Relaxed point defects in Y3Pt4Ge6 (P21/m)

Each is one defect in a periodic cell, named by the atoms that it adds and removes. Nearby atoms may have rearranged, and its site needn't be the most stable one. Unless it was free, the lattice is the bulk crystal's, which may come from another functional.

One interstitial H atom (Ge24HPt16Y12), relaxed in r2SCAN with the lattice free:
53
Lattice="0 -8.6884 0 -8.7219 0 -0.0024 10.9024 21.721 -13.046" pbc="T T T"
Y 8.709 18.463 -12.311
Ge 3.051 14.118 -12.202
Ge 5.639 14.118 -12.211
Y 8.71 14.118 -12.18
Ge 3.047 18.463 -12.174
Ge 5.634 18.463 -12.167
Pt 2.151 11.965 -11.419
Pt 6.54 11.968 -11.426
Pt 2.151 16.272 -11.419
Pt 6.54 16.269 -11.426
Ge 4.345 11.682 -10.246
Ge 4.345 16.555 -10.246
Ge -0.019 11.721 -10.142
Ge -0.019 16.516 -10.142
H -0.015 14.118 -10.038
Y 2.095 9.774 -8.954
Y 6.593 9.774 -8.97
Y 1.95 14.118 -9.004
Y 6.732 14.118 -9.028
Pt 4.371 7.574 -7.845
Pt 4.371 11.975 -7.845
Pt -0.054 7.602 -7.698
Pt -0.054 11.947 -7.698
Ge 2.188 3.263 -6.617
Ge 4.37 5.43 -6.602
Ge 2.188 7.597 -6.617
Ge 4.379 9.774 -6.588
Ge -2.234 3.264 -6.517
Ge -0.04 5.43 -6.456
Ge -2.234 7.596 -6.517
Ge -0.034 9.774 -6.45
Pt 2.219 1.086 -5.374
Pt 2.207 5.43 -5.373
Pt -2.239 1.086 -5.254
Pt -2.241 5.43 -5.254
Y -4.482 -1.095 -4.084
Y 0.091 -1.086 -4.123
Y -4.482 3.267 -4.084
Y 0.091 3.258 -4.123
Ge -2.198 -3.258 -2.852
Ge 2.168 -3.258 -2.916
Ge -2.186 1.086 -2.853
Ge 2.17 1.086 -2.92
Pt -0.018 -3.258 -1.659
Pt -4.378 -3.258 -1.64
Pt -4.376 1.086 -1.642
Pt -0.008 1.086 -1.642
Ge -3.48 -5.441 -0.879
Ge -0.907 -5.441 -0.884
Ge -3.48 -1.076 -0.879
Ge -0.907 -1.075 -0.884
Y -6.561 -5.423 -0.805
Y -6.561 -1.093 -0.805
